Relaxed point defects in TlPt2Se3 (P-3m1)

Each is one defect in a periodic cell, named by the atoms that it adds and removes. Nearby atoms may have rearranged, and its site needn't be the most stable one. Unless it was free, the lattice is the bulk crystal's, which may come from another functional.

Tl in place of one Se atom (Pt16Se23Tl9, charge -3), relaxed in r2SCAN:
48
Lattice="7.4654 0 -6.0186 7.4654 0 6.0186 0 -12.9304 0" pbc="T T T"
Se 7.437 -2.139 -4.797
Se 9.046 -5.243 -4.649
Tl 7.511 -8.639 -4.071
Tl 11.153 -10.765 -2.102
Tl 3.815 -10.756 -2.022
Tl 7.499 -4.376 -1.976
Tl 5.729 -7.536 -1.698
Se 13.061 -7.558 -1.32
Se 1.841 -7.516 -1.303
Se 1.929 -1.062 -1.287
Se 13.025 -1.08 -1.323
Se 7.477 -10.81 -1.219
Se 9.279 -7.539 -1.206
Se 3.716 -4.251 -1.189
Se 11.19 -4.299 -1.226
Se 5.578 -1.097 -1.192
Se 9.341 -1.121 -1.239
Pt 1.865 -9.682 -0.071
Pt 13.055 -9.696 -0.058
Pt 5.621 -9.81 -0.016
Pt 9.336 -9.714 0.012
Pt 11.203 -6.465 0.038
Pt 3.703 -6.446 -0.023
Pt 1.826 -3.188 -0.011
Pt 13.069 -3.22 -0.04
Pt 3.739 -0.004 0.049
Pt 11.192 -0.012 -0.031
Pt 7.554 -6.369 0.11
Pt 9.362 -3.25 0.068
Pt 5.595 -3.236 0.067
Pt 7.474 -0.026 0.069
Se 3.789 -8.64 1.11
Se 1.882 -11.806 1.229
Se 13.032 -11.829 1.208
Se 5.591 -5.431 1.241
Se 13.127 -5.361 1.248
Se 9.392 -11.853 1.278
Se 11.218 -8.672 1.253
Se 7.488 -2.224 1.315
Se 5.557 -12.014 1.438
Se 9.506 -5.274 1.482
Tl 7.358 -8.555 1.947
Tl 3.741 -2.191 2.084
Tl 11.238 -2.214 2.096
Tl 7.473 -4.309 3.926
Se 7.455 -10.725 4.691
Pt 7.462 -12.905 5.967
Pt 7.438 -6.46 5.961

Tl in place of one Se atom (Pt16Se23Tl9, charge +2, atomic moments summing to 0.8 μB), relaxed in r2SCAN:
48
Lattice="7.4654 0 -6.0186 7.4654 0 6.0186 0 -12.9304 0" pbc="T T T"
Pt 7.502 -6.474 -5.977
Pt 7.474 -0.028 -5.971
Se 7.465 -2.226 -4.747
Tl 7.581 -8.736 -4.03
Tl 5.489 -7.433 -2.108
Tl 7.486 -4.323 -2.052
Tl 3.77 -10.758 -2.022
Tl 11.218 -10.784 -2.04
Se 9.225 -7.576 -1.274
Se 11.194 -4.253 -1.266
Se 5.559 -1.089 -1.274
Se 9.359 -1.049 -1.256
Se 7.426 -10.646 -1.234
Se 1.874 -7.588 -1.203
Se 13.132 -7.554 -1.239
Se 3.757 -4.311 -1.215
Se 1.905 -1.135 -1.199
Se 13.032 -1.084 -1.219
Pt 7.439 -12.884 -0.021
Pt 11.192 -12.92 0.028
Pt 9.314 -9.685 0
Pt 13.092 -9.697 0.023
Pt 7.365 -6.57 0.043
Pt 11.172 -6.459 -0.041
Pt 5.629 -3.236 -0.006
Pt 9.31 -3.198 -0.042
Pt 13.058 -3.227 0.004
Pt 3.73 -0.007 0.001
Pt 1.911 -9.729 0.07
Pt 5.629 -9.539 0.073
Pt 3.801 -6.511 0.054
Pt 1.88 -3.29 0.056
Se 9.229 -5.379 1.133
Se 5.546 -11.76 1.183
Se 11.2 -8.641 1.206
Se 13.08 -5.394 1.217
Se 7.468 -2.147 1.217
Se 1.916 -11.88 1.306
Se 9.347 -11.821 1.257
Se 13.028 -11.843 1.284
Se 3.761 -8.628 1.327
Se 1.83 -5.383 1.316
Se 5.638 -5.382 1.282
Tl 3.8 -2.154 2.077
Tl 11.188 -2.181 2.076
Tl 7.511 -8.644 2.172
Tl 7.495 -4.289 3.958
Se 7.5 -10.769 4.838

Tl in place of one Se atom (Pt16Se23Tl9, charge -2, atomic moments summing to 0.7 μB), relaxed in r2SCAN:
48
Lattice="7.4654 0 -6.0186 7.4654 0 6.0186 0 -12.9304 0" pbc="T T T"
Se 7.449 -2.135 -4.798
Se 9.065 -5.248 -4.655
Tl 7.498 -8.615 -4.064
Tl 3.75 -10.791 -2.05
Tl 11.146 -10.759 -2.101
Tl 7.502 -4.319 -2.022
Tl 5.768 -7.593 -1.571
Se 13.079 -7.558 -1.316
Se 1.838 -7.526 -1.29
Se 1.922 -1.059 -1.277
Se 13.029 -1.084 -1.302
Se 7.476 -10.818 -1.216
Se 9.299 -7.54 -1.226
Se 3.717 -4.253 -1.203
Se 11.198 -4.29 -1.223
Se 5.576 -1.095 -1.194
Se 9.351 -1.121 -1.228
Pt 13.055 -9.693 -0.052
Pt 3.739 -12.928 0.045
Pt 5.571 -9.871 -0.029
Pt 1.852 -9.678 -0.037
Pt 9.326 -9.706 0.023
Pt 3.714 -6.451 -0.041
Pt 11.216 -6.463 0.026
Pt 1.83 -3.194 -0.016
Pt 13.075 -3.216 -0.025
Pt 11.199 0 -0.025
Pt 7.586 -6.328 0.06
Pt 9.362 -3.253 0.07
Pt 5.595 -3.234 0.053
Pt 7.477 -0.034 0.07
Se 3.777 -8.641 1.127
Se 1.879 -11.812 1.243
Se 13.034 -11.822 1.218
Se 11.216 -8.661 1.245
Se 5.608 -5.422 1.226
Se 13.133 -5.361 1.25
Se 9.389 -11.85 1.278
Se 7.483 -2.23 1.312
Se 5.563 -12.011 1.43
Se 9.48 -5.308 1.449
Tl 7.342 -8.553 1.924
Tl 3.737 -2.204 2.077
Tl 11.235 -2.191 2.093
Tl 7.466 -4.301 3.922
Se 7.458 -10.717 4.705
Pt 7.46 -12.901 5.975
Pt 7.448 -6.455 5.963

Pt in place of one Tl atom (Pt17Se24Tl7, charge +1), relaxed in r2SCAN:
48
Lattice="7.4654 0 -6.0186 7.4654 0 6.0186 0 -12.9304 0" pbc="T T T"
Pt 7.486 -0.023 -5.73
Pt 7.498 -6.533 -5.506
Se 7.514 -2.228 -4.515
Se 5.646 -5.37 -4.417
Pt 7.514 -8.785 -3.636
Tl 7.426 -4.279 -2.153
Tl 3.472 -10.738 -2.045
Tl 11.426 -10.692 -2.034
Se 8.911 -7.697 -1.943
Se 7.359 -10.444 -1.756
Se 5.424 -7.526 -1.439
Se 5.487 -1.131 -1.444
Se 9.503 -1.078 -1.442
Se 3.647 -4.295 -1.157
Se 11.376 -4.302 -1.172
Se 1.82 -1.13 -1.087
Se 13.125 -1.171 -1.009
Se 1.74 -7.585 -0.912
Se 13.237 -7.595 -0.889
Pt 9.242 -9.607 -0.386
Pt 7.385 -6.525 -0.367
Pt 7.484 -0.002 -0.355
Pt 5.594 -9.641 -0.234
Pt 9.347 -3.24 -0.196
Pt 5.624 -3.23 -0.111
Pt 11.214 -12.918 -0.003
Pt 3.758 -0.025 -0.041
Pt 3.741 -6.465 0.106
Pt 11.257 -6.455 0.079
Pt 1.86 -3.266 0.199
Pt 1.893 -9.711 0.316
Pt 13.137 -3.305 0.286
Pt 13.089 -9.693 0.405
Se 9.262 -11.721 0.932
Se 5.694 -11.807 0.973
Se 9.186 -5.445 0.975
Se 7.508 -2.122 0.972
Se 5.769 -5.381 1.148
Se 10.964 -8.642 1.187
Se 3.908 -8.673 1.304
Se 2.048 -11.91 1.432
Se 12.943 -11.908 1.479
Se 1.943 -5.352 1.543
Tl 7.517 -8.611 1.951
Tl 11.022 -2.152 2.056
Tl 3.912 -2.14 2.077
Tl 7.51 -4.504 4.137
Se 7.461 -10.721 5.17

Pt in place of one Tl atom (Pt17Se24Tl7, charge +3), relaxed in r2SCAN:
48
Lattice="7.4654 0 -6.0186 7.4654 0 6.0186 0 -12.9304 0" pbc="T T T"
Pt 7.464 -0.017 -5.655
Pt 7.461 -6.529 -5.539
Se 7.468 -2.257 -4.51
Pt 7.457 -8.685 -3.577
Tl 7.457 -4.237 -2.153
Tl 3.436 -10.74 -2.017
Tl 11.485 -10.717 -2.046
Se 5.817 -7.697 -1.879
Se 9.101 -7.694 -1.912
Se 7.481 -10.504 -1.753
Se 5.468 -1.093 -1.391
Se 9.482 -1.079 -1.398
Se 3.612 -4.303 -1.191
Se 11.314 -4.286 -1.191
Se 1.807 -1.125 -0.997
Se 13.119 -1.12 -0.996
Se 1.721 -7.625 -0.887
Se 13.198 -7.616 -0.888
Pt 7.471 -6.555 -0.46
Pt 5.652 -9.628 -0.359
Pt 9.299 -9.593 -0.358
Pt 7.468 -12.921 -0.303
Pt 5.609 -3.25 -0.15
Pt 9.317 -3.239 -0.159
Pt 3.742 -12.926 0.028
Pt 11.196 -12.903 0.023
Pt 3.701 -6.466 0.072
Pt 11.225 -6.45 0.082
Pt 1.826 -3.296 0.227
Pt 13.101 -3.29 0.231
Pt 1.86 -9.692 0.456
Pt 13.067 -9.684 0.461
Se 5.679 -11.728 0.97
Se 9.257 -11.705 0.958
Se 5.778 -5.458 1.001
Se 9.15 -5.442 1.003
Se 7.464 -2.14 0.982
Se 3.983 -8.642 1.223
Se 10.961 -8.623 1.242
Se 2.027 -11.91 1.528
Se 12.902 -11.899 1.536
Se 1.882 -5.366 1.506
Se 13.046 -5.361 1.508
Tl 7.468 -8.611 1.993
Tl 3.932 -2.17 2.077
Tl 11.003 -2.137 2.076
Tl 7.472 -4.514 4.091
Se 7.46 -10.714 5.268

Pt in place of one Tl atom (Pt17Se24Tl7, charge -1), loosely relaxed in r2SCAN:
48
Lattice="7.4654 0 -6.0186 7.4654 0 6.0186 0 -12.9304 0" pbc="T T T"
Pt 7.458 -6.569 -5.713
Pt 7.461 -0.009 -5.742
Se 7.465 -2.234 -4.575
Pt 7.362 -8.683 -3.52
Tl 7.491 -4.284 -2.134
Tl 3.516 -10.719 -1.991
Tl 11.427 -10.702 -1.999
Se 7.493 -10.498 -1.716
Se 5.797 -7.638 -1.653
Se 9.292 -7.573 -1.543
Se 5.475 -1.089 -1.384
Se 9.447 -1.09 -1.385
Se 3.626 -4.286 -1.232
Se 11.292 -4.278 -1.213
Se 1.816 -1.102 -1.079
Se 13.109 -1.102 -1.081
Se 1.76 -7.638 -1.024
Se 13.159 -7.639 -1.013
Pt 7.461 -12.922 -0.261
Pt 5.671 -9.674 -0.261
Pt 9.291 -9.658 -0.238
Pt 7.489 -6.502 -0.243
Pt 5.582 -3.232 -0.119
Pt 9.342 -3.221 -0.098
Pt 3.727 -12.924 0.017
Pt 11.193 -12.924 0.01
Pt 3.745 -6.484 -0.034
Pt 11.184 -6.477 0
Pt 1.83 -3.276 0.146
Pt 13.094 -3.269 0.153
Pt 1.867 -9.689 0.347
Pt 13.05 -9.691 0.355
Se 5.666 -11.781 1.038
Se 9.257 -11.779 1.035
Se 5.7 -5.421 1.071
Se 9.226 -5.391 1.125
Se 7.453 -2.182 1.076
Se 3.946 -8.639 1.205
Se 11.001 -8.635 1.251
Se 1.852 -5.395 1.431
Se 13.051 -5.398 1.432
Se 1.992 -11.887 1.477
Se 12.922 -11.896 1.477
Tl 7.468 -8.589 1.95
Tl 3.847 -2.203 2.064
Tl 11.087 -2.189 2.076
Tl 7.452 -4.474 4.116
Se 7.457 -10.704 5.176

Pt in place of one Tl atom (Pt17Se24Tl7, charge -3), relaxed in r2SCAN:
48
Lattice="7.4654 0 -6.0186 7.4654 0 6.0186 0 -12.9304 0" pbc="T T T"
Pt 7.466 -0.001 -5.795
Pt 7.465 -6.522 -5.679
Se 7.466 -2.197 -4.574
Se 5.613 -5.359 -4.504
Se 9.313 -5.363 -4.498
Pt 7.454 -8.464 -3.614
Tl 7.472 -4.276 -2.121
Tl 3.536 -10.772 -2.015
Tl 11.398 -10.75 -2.014
Se 7.467 -10.27 -1.979
Se 5.682 -7.515 -1.668
Se 9.261 -7.516 -1.664
Se 3.638 -4.293 -1.179
Se 11.289 -4.287 -1.18
Se 5.569 -1.18 -1.203
Se 9.364 -1.179 -1.201
Se 1.738 -7.591 -1.054
Se 13.195 -7.59 -1.056
Se 1.854 -1.11 -1.093
Se 13.077 -1.107 -1.093
Pt 5.676 -9.615 -0.387
Pt 9.257 -9.614 -0.384
Pt 7.467 -6.525 -0.263
Pt 7.466 -0.011 -0.124
Pt 11.174 -12.926 0.034
Pt 3.748 -6.51 -0.019
Pt 11.184 -6.507 -0.021
Pt 5.59 -3.331 0.032
Pt 9.34 -3.33 0.04
Pt 3.756 0 0.035
Pt 1.834 -3.269 0.165
Pt 13.095 -3.265 0.162
Pt 1.877 -9.688 0.25
Pt 13.058 -9.682 0.258
Se 5.689 -11.691 0.985
Se 9.241 -11.688 0.988
Se 5.691 -5.532 1.143
Se 9.24 -5.533 1.149
Se 3.945 -8.682 1.161
Se 10.989 -8.677 1.163
Se 1.986 -11.864 1.422
Se 12.942 -11.864 1.423
Se 7.463 -2.581 1.462
Tl 7.472 -8.651 1.901
Tl 3.813 -2.17 2.108
Tl 11.122 -2.164 2.109
Tl 7.456 -4.356 4.049
Se 7.464 -10.709 5.08

Pt in place of one Tl atom (Pt17Se24Tl7, charge +2, atomic moments summing to 0.9 μB), relaxed in r2SCAN:
48
Lattice="7.4654 0 -6.0186 7.4654 0 6.0186 0 -12.9304 0" pbc="T T T"
Pt 7.481 -0.023 -5.699
Pt 7.501 -6.527 -5.499
Se 7.512 -2.235 -4.505
Se 5.643 -5.363 -4.418
Pt 7.485 -8.734 -3.657
Tl 7.432 -4.277 -2.159
Tl 3.438 -10.731 -2.017
Tl 11.442 -10.699 -2.043
Se 8.952 -7.693 -1.944
Se 7.394 -10.453 -1.779
Se 5.474 -7.544 -1.485
Se 5.482 -1.123 -1.437
Se 9.505 -1.081 -1.444
Se 3.637 -4.295 -1.173
Se 11.372 -4.301 -1.162
Se 1.809 -1.127 -1.066
Se 13.128 -1.161 -0.997
Se 1.732 -7.596 -0.903
Se 13.232 -7.589 -0.87
Pt 9.252 -9.601 -0.384
Pt 7.411 -6.531 -0.382
Pt 7.481 -0.009 -0.352
Pt 5.602 -9.659 -0.277
Pt 9.342 -3.241 -0.194
Pt 5.62 -3.237 -0.134
Pt 11.207 -12.914 -0.002
Pt 3.752 -0.017 -0.037
Pt 3.748 -6.471 0.071
Pt 11.255 -6.447 0.105
Pt 1.855 -3.269 0.199
Pt 13.14 -3.302 0.284
Pt 1.88 -9.713 0.363
Pt 13.078 -9.69 0.419
Se 9.262 -11.717 0.926
Se 5.694 -11.804 0.966
Se 9.18 -5.439 0.987
Se 7.496 -2.128 0.96
Se 5.776 -5.392 1.111
Se 10.958 -8.646 1.206
Se 3.935 -8.672 1.281
Se 2.043 -11.921 1.465
Se 12.913 -11.9 1.495
Se 1.964 -5.355 1.525
Tl 7.501 -8.623 1.961
Tl 3.914 -2.151 2.085
Tl 11.019 -2.15 2.055
Tl 7.502 -4.503 4.114
Se 7.452 -10.723 5.196

Pt in place of one Tl atom (Pt17Se24Tl7, charge -2, atomic moments summing to 0.8 μB), relaxed in r2SCAN:
48
Lattice="7.4654 0 -6.0186 7.4654 0 6.0186 0 -12.9304 0" pbc="T T T"
Pt 7.451 -12.929 -5.791
Pt 7.435 -6.537 -5.652
Se 7.447 -2.195 -4.58
Se 9.233 -5.324 -4.469
Pt 7.319 -8.65 -3.635
Tl 7.502 -4.264 -2.112
Tl 3.533 -10.734 -2.01
Tl 11.406 -10.738 -2.033
Se 7.558 -10.379 -1.884
Se 5.909 -7.639 -1.792
Se 9.46 -7.493 -1.495
Se 9.386 -1.151 -1.29
Se 5.507 -1.144 -1.284
Se 3.605 -4.306 -1.187
Se 11.27 -4.28 -1.167
Se 1.824 -1.105 -1.102
Se 13.079 -1.107 -1.106
Se 1.725 -7.586 -1.003
Se 13.172 -7.594 -1.023
Pt 5.719 -9.665 -0.382
Pt 9.311 -9.622 -0.289
Pt 7.542 -6.528 -0.277
Pt 7.451 -0.031 -0.159
Pt 3.725 -12.926 0.02
Pt 3.739 -6.507 -0.029
Pt 5.572 -3.297 -0.041
Pt 9.329 -3.27 0.005
Pt 11.168 -0.006 0.011
Pt 11.204 -6.471 0.057
Pt 1.806 -3.265 0.157
Pt 13.077 -3.254 0.165
Pt 1.855 -9.686 0.294
Pt 13.043 -9.692 0.27
Se 5.661 -11.727 1.005
Se 9.244 -11.738 1.018
Se 3.976 -8.675 1.122
Se 5.712 -5.525 1.053
Se 9.222 -5.444 1.201
Se 11.027 -8.668 1.255
Se 7.431 -2.345 1.267
Se 1.97 -11.875 1.438
Se 12.92 -11.881 1.421
Se 13.023 -5.367 1.491
Tl 7.459 -8.629 1.915
Tl 3.822 -2.196 2.069
Tl 11.098 -2.16 2.119
Tl 7.433 -4.402 4.097
Se 7.456 -10.702 5.094

Pt in place of one Tl atom (Pt17Se24Tl7, charge -4, atomic moments summing to 0.7 μB), relaxed in r2SCAN:
48
Lattice="7.4654 0 -6.0186 7.4654 0 6.0186 0 -12.9304 0" pbc="T T T"
Pt 7.464 -12.929 -5.833
Pt 7.464 -6.521 -5.692
Se 7.454 -2.264 -4.56
Se 5.619 -5.356 -4.505
Se 9.31 -5.361 -4.501
Pt 7.444 -8.481 -3.661
Tl 7.468 -4.284 -2.118
Tl 3.549 -10.772 -2.025
Tl 11.357 -10.758 -2.044
Se 7.465 -10.253 -2.006
Se 5.677 -7.496 -1.655
Se 9.266 -7.499 -1.65
Se 3.671 -4.286 -1.167
Se 11.252 -4.293 -1.171
Se 5.581 -1.206 -1.186
Se 9.344 -1.212 -1.191
Se 1.755 -7.57 -1.067
Se 13.179 -7.573 -1.068
Se 1.855 -1.117 -1.091
Se 13.068 -1.135 -1.126
Pt 5.682 -9.605 -0.398
Pt 9.248 -9.605 -0.391
Pt 7.468 -6.528 -0.229
Pt 7.466 -0.012 -0.129
Pt 3.754 -6.5 0.001
Pt 11.18 -6.503 0.001
Pt 3.764 -0.001 0.03
Pt 11.168 -0.006 0.006
Pt 5.606 -3.341 0.082
Pt 9.326 -3.344 0.088
Pt 13.078 -3.277 0.146
Pt 1.878 -9.665 0.231
Pt 13.06 -9.667 0.229
Pt 1.847 -3.273 0.162
Se 5.695 -11.681 0.973
Se 9.245 -11.686 0.969
Se 3.952 -8.682 1.163
Se 10.986 -8.688 1.166
Se 5.697 -5.542 1.196
Se 9.236 -5.548 1.201
Se 12.954 -11.858 1.366
Se 1.989 -11.837 1.396
Se 7.465 -2.585 1.535
Tl 7.477 -8.685 1.966
Tl 3.828 -2.15 2.117
Tl 11.127 -2.143 2.103
Tl 7.457 -4.372 4.073
Se 7.472 -10.627 4.998

Pt in place of one Se atom (Pt17Se23Tl8, charge -2), loosely relaxed in r2SCAN:
48
Lattice="7.4654 0 -6.0186 7.4654 0 6.0186 0 -12.9304 0" pbc="T T T"
Pt 7.468 -12.927 -6
Se 7.491 -2.226 -4.797
Tl 7.198 -8.477 -3.74
Tl 11.187 -10.755 -2.063
Tl 7.464 -4.42 -2.078
Tl 3.726 -10.546 -2.019
Pt 5.774 -7.611 -1.435
Se 7.449 -10.733 -1.253
Se 1.862 -7.617 -1.273
Se 9.247 -7.592 -1.299
Se 13.103 -7.576 -1.282
Se 3.758 -4.304 -1.297
Se 11.203 -4.261 -1.255
Se 1.899 -1.057 -1.263
Se 5.544 -1.096 -1.266
Se 9.346 -1.088 -1.264
Se 13.025 -1.085 -1.266
Pt 3.781 -6.515 -0.076
Pt 1.886 -3.24 -0.059
Pt 3.72 -12.926 0.016
Pt 11.188 -12.929 -0.002
Pt 5.615 -9.732 0.036
Pt 9.31 -9.706 -0.003
Pt 13.067 -9.696 0.013
Pt 7.543 -6.452 0.04
Pt 11.199 -6.456 -0.024
Pt 5.606 -3.252 -0.018
Pt 9.337 -3.212 -0.001
Pt 13.086 -3.228 -0.032
Pt 7.451 -0.003 0.001
Pt 1.858 -9.692 0.101
Se 3.784 -8.613 1.238
Se 11.171 -8.642 1.218
Se 5.626 -5.426 1.211
Se 13.188 -5.353 1.238
Se 1.771 -5.336 1.248
Se 5.555 -11.857 1.274
Se 1.908 -11.84 1.328
Se 9.365 -11.835 1.268
Se 13.021 -11.841 1.261
Se 9.354 -5.338 1.284
Se 7.451 -2.209 1.255
Tl 7.446 -8.566 2.043
Tl 3.778 -2.207 2.036
Tl 11.232 -2.206 2.049
Tl 7.474 -4.339 3.933
Se 7.492 -10.711 4.818
Pt 7.497 -6.497 5.96

Pt in place of one Se atom (Pt17Se23Tl8, charge -4), relaxed in r2SCAN:
48
Lattice="7.4654 0 -6.0186 7.4654 0 6.0186 0 -12.9304 0" pbc="T T T"
Pt 7.474 -12.918 -6.006
Se 7.482 -2.25 -4.796
Tl 7.097 -8.415 -3.703
Tl 11.183 -10.739 -2.081
Tl 7.345 -4.558 -2.113
Tl 3.762 -10.691 -1.989
Pt 5.857 -7.576 -1.377
Se 7.443 -10.745 -1.262
Se 1.882 -7.612 -1.307
Se 9.231 -7.56 -1.27
Se 13.1 -7.6 -1.31
Se 3.79 -4.284 -1.299
Se 11.186 -4.264 -1.28
Se 1.908 -1.056 -1.257
Se 9.345 -1.109 -1.276
Se 13.05 -1.066 -1.309
Se 5.544 -1.087 -1.229
Pt 3.787 -6.498 -0.073
Pt 1.885 -3.236 -0.076
Pt 13.09 -3.222 -0.089
Pt 7.455 -12.92 0.018
Pt 11.198 -12.921 -0.046
Pt 5.602 -9.782 0.028
Pt 9.296 -9.7 -0.009
Pt 13.07 -9.697 0.001
Pt 11.202 -6.456 -0.017
Pt 5.605 -3.23 0.031
Pt 9.332 -3.236 0.004
Pt 3.721 -12.92 0.05
Pt 1.855 -9.676 0.071
Pt 7.566 -6.385 0.124
Se 9.377 -11.833 1.245
Se 13.03 -11.834 1.247
Se 11.172 -8.667 1.233
Se 3.788 -8.617 1.2
Se 1.77 -5.347 1.222
Se 13.198 -5.339 1.192
Se 1.893 -11.809 1.328
Se 5.608 -5.401 1.255
Se 7.477 -2.203 1.277
Se 5.543 -11.903 1.362
Se 9.406 -5.298 1.366
Tl 7.409 -8.563 2.032
Tl 11.243 -2.207 2.004
Tl 3.748 -2.188 2.082
Tl 7.508 -4.348 3.902
Se 7.49 -10.687 4.772
Pt 7.502 -6.503 5.925

Pt in place of one Se atom (Pt17Se23Tl8, charge -1, atomic moments summing to 0.7 μB), loosely relaxed in r2SCAN:
48
Lattice="7.4654 0 -6.0186 7.4654 0 6.0186 0 -12.9304 0" pbc="T T T"
Pt 7.471 -0.004 -5.992
Se 7.496 -2.223 -4.79
Tl 7.197 -8.474 -3.741
Tl 11.197 -10.753 -2.059
Tl 7.443 -4.41 -2.086
Tl 3.73 -10.57 -2.024
Pt 5.705 -7.601 -1.464
Se 7.46 -10.736 -1.25
Se 1.846 -7.605 -1.257
Se 9.282 -7.581 -1.298
Se 13.119 -7.577 -1.257
Se 3.755 -4.299 -1.297
Se 11.208 -4.266 -1.259
Se 1.905 -1.069 -1.254
Se 5.554 -1.086 -1.261
Se 9.358 -1.084 -1.267
Se 13.035 -1.085 -1.252
Pt 3.777 -6.506 -0.067
Pt 3.727 -12.923 0.014
Pt 7.458 -12.927 -0.001
Pt 11.194 -12.926 0.002
Pt 5.615 -9.723 0.019
Pt 9.322 -9.699 -0.002
Pt 13.069 -9.699 0.035
Pt 0.032 -6.489 -0.016
Pt 7.512 -6.468 -0.007
Pt 11.203 -6.459 -0.023
Pt 1.889 -3.249 -0.044
Pt 5.607 -3.246 -0.027
Pt 9.338 -3.218 -0.016
Pt 13.086 -3.231 -0.022
Pt 1.855 -9.688 0.098
Se 3.783 -8.621 1.231
Se 11.178 -8.636 1.232
Se 5.638 -5.421 1.191
Se 9.319 -5.359 1.243
Se 13.144 -5.367 1.24
Se 7.46 -2.203 1.234
Se 1.906 -11.842 1.312
Se 5.561 -11.843 1.268
Se 9.364 -11.836 1.263
Se 13.023 -11.849 1.277
Se 1.816 -5.353 1.255
Tl 7.447 -8.581 2.043
Tl 3.773 -2.189 2.036
Tl 11.222 -2.2 2.049
Tl 7.477 -4.331 3.936
Se 7.484 -10.723 4.837

Pt in place of one Se atom (Pt17Se23Tl8, charge -3, atomic moments summing to 0.7 μB), relaxed in r2SCAN:
48
Lattice="7.4654 0 -6.0186 7.4654 0 6.0186 0 -12.9304 0" pbc="T T T"
Se 7.478 -2.237 -4.809
Tl 7.121 -8.434 -3.717
Tl 11.18 -10.744 -2.081
Tl 7.362 -4.539 -2.105
Tl 3.755 -10.643 -1.997
Pt 5.826 -7.581 -1.383
Se 7.449 -10.737 -1.251
Se 1.877 -7.603 -1.29
Se 9.225 -7.574 -1.27
Se 13.106 -7.586 -1.301
Se 3.779 -4.292 -1.282
Se 11.184 -4.274 -1.275
Se 1.911 -1.058 -1.261
Se 9.337 -1.102 -1.279
Se 13.038 -1.076 -1.309
Se 5.554 -1.1 -1.238
Pt 3.786 -6.5 -0.062
Pt 1.883 -3.238 -0.067
Pt 13.082 -3.226 -0.082
Pt 0.006 -12.92 -0.001
Pt 3.728 -12.925 0.033
Pt 7.456 -12.928 0.012
Pt 5.607 -9.758 0.041
Pt 9.309 -9.704 -0.001
Pt 13.068 -9.693 0
Pt 11.2 -6.457 -0.021
Pt 5.609 -3.244 0.025
Pt 9.335 -3.226 -0.001
Pt 11.193 0.001 -0.04
Pt 1.86 -9.679 0.072
Pt 7.557 -6.41 0.111
Se 13.026 -11.841 1.237
Se 3.78 -8.614 1.219
Se 11.177 -8.649 1.225
Se 1.765 -5.338 1.242
Se 13.193 -5.337 1.207
Se 5.556 -11.889 1.326
Se 1.9 -11.82 1.313
Se 9.377 -11.841 1.252
Se 5.614 -5.411 1.263
Se 9.391 -5.31 1.34
Se 7.474 -2.206 1.273
Tl 11.247 -2.201 2.015
Tl 7.43 -8.565 2.05
Tl 3.76 -2.191 2.059
Tl 7.496 -4.345 3.908
Se 7.491 -10.691 4.78
Pt 7.5 -6.493 5.941

Se in place of one Tl atom (Pt16Se25Tl7, charge +1), loosely relaxed in r2SCAN:
48
Lattice="7.4654 0 -6.0186 7.4654 0 6.0186 0 -12.9304 0" pbc="T T T"
Pt 7.456 -12.914 -6.01
Se 7.442 -2.208 -4.83
Se 7.427 -8.509 -4.594
Tl 11.236 -10.706 -2.062
Tl 7.438 -4.305 -2.057
Tl 3.671 -10.722 -2.019
Se 13.039 -7.542 -1.374
Se 9.25 -7.575 -1.291
Se 1.901 -7.549 -1.318
Se 11.144 -4.269 -1.285
Se 13.015 -1.054 -1.275
Se 7.438 -10.766 -1.206
Se 5.638 -7.581 -1.239
Se 3.77 -4.278 -1.223
Se 1.913 -1.065 -1.239
Se 5.583 -1.097 -1.167
Se 9.329 -1.078 -1.189
Pt 11.17 -6.47 -0.058
Pt 1.855 -3.243 -0.053
Pt 13.05 -3.233 -0.095
Pt 3.731 -12.915 0.046
Pt 11.194 -12.902 0.009
Pt 9.31 -9.697 0
Pt 13.098 -9.665 0.009
Pt 3.743 -6.471 0.014
Pt 7.457 -6.488 0.023
Pt 9.323 -3.241 0.03
Pt 7.456 -12.925 0.098
Pt 1.811 -9.654 0.076
Pt 5.593 -9.704 0.053
Pt 5.606 -3.246 0.071
Se 11.173 -8.642 1.203
Se 1.811 -5.37 1.217
Se 9.304 -5.398 1.249
Se 13.076 -5.362 1.167
Se 1.898 -11.833 1.292
Se 5.543 -11.83 1.331
Se 9.382 -11.814 1.292
Se 13.013 -11.82 1.261
Se 3.743 -8.648 1.276
Se 5.636 -5.398 1.296
Se 7.477 -2.237 1.338
Tl 7.477 -8.634 2.079
Tl 3.71 -2.182 2.088
Tl 11.213 -2.171 2.061
Tl 7.472 -4.315 3.923
Se 7.478 -10.761 4.759
Pt 7.458 -6.479 5.931

Se in place of one Tl atom (Pt16Se25Tl7, charge +3), relaxed in r2SCAN:
48
Lattice="7.4654 0 -6.0186 7.4654 0 6.0186 0 -12.9304 0" pbc="T T T"
Pt 7.47 -0.001 -6.009
Se 7.474 -8.571 -4.768
Se 7.469 -2.214 -4.832
Tl 3.695 -10.746 -2.049
Tl 11.26 -10.737 -2.049
Tl 7.461 -4.281 -2.025
Se 1.926 -7.516 -1.407
Se 13.009 -7.51 -1.411
Se 9.267 -7.574 -1.252
Se 5.668 -7.574 -1.247
Se 3.796 -4.267 -1.224
Se 11.138 -4.268 -1.227
Se 1.92 -1.066 -1.244
Se 13.024 -1.069 -1.247
Se 7.47 -10.781 -1.127
Se 5.601 -1.083 -1.105
Se 9.336 -1.08 -1.11
Pt 1.813 -9.648 -0.056
Pt 13.13 -9.642 -0.057
Pt 1.867 -3.248 -0.08
Pt 13.067 -3.247 -0.076
Pt 3.724 -12.889 0.041
Pt 11.215 -12.888 0.035
Pt 5.565 -9.712 0.025
Pt 9.376 -9.711 0.019
Pt 3.753 -6.468 -0.013
Pt 11.179 -6.468 -0.014
Pt 7.467 -6.496 0.057
Pt 5.604 -3.24 0.108
Pt 9.329 -3.24 0.101
Pt 7.469 -12.926 0.186
Se 3.706 -8.652 1.232
Se 11.235 -8.649 1.227
Se 1.819 -5.378 1.181
Se 13.109 -5.377 1.18
Se 1.888 -11.789 1.261
Se 9.425 -11.808 1.35
Se 13.046 -11.789 1.258
Se 5.63 -5.406 1.299
Se 9.303 -5.406 1.297
Se 5.511 -11.809 1.357
Se 7.469 -2.257 1.403
Tl 7.472 -8.649 2.062
Tl 3.691 -2.18 2.11
Tl 11.242 -2.181 2.101
Tl 7.472 -4.345 3.909
Se 7.472 -10.819 4.664
Pt 7.464 -6.517 5.905
